Relaxed structures from a DFT study of a free-standing 0.99 nm thick (0001) film of WC (P-6m2); 7 atomic layers, both faces W-terminated

They can include metastable forms, forms that only their symmetry keeps from distorting, and reference structures, such as a clean host or a free molecule. Many lattices were held, and may come from another functional.

A film (3 C and 4 W atoms), relaxed in PBEsol:
7
Lattice="2.9164 0 0 1.4582 2.5256 0 0 0 23.5" pbc="T T F"
W 0 0 7.559
C 1.458 0.842 8.904
W 0 0 10.336
C 1.458 0.842 11.75
W 0 0 13.164
C 1.458 0.842 14.596
W 0 0 15.941

A film (3 C and 4 W atoms), relaxed in r2SCAN:
7
Lattice="2.9164 0 0 1.4582 2.5257 0 0 0 23.5" pbc="T T F"
W 0 0 7.533
C 1.458 0.842 8.889
W 0 0 10.328
C 1.458 0.842 11.75
W 0 0 13.172
C 1.458 0.842 14.611
W 0 0 15.967
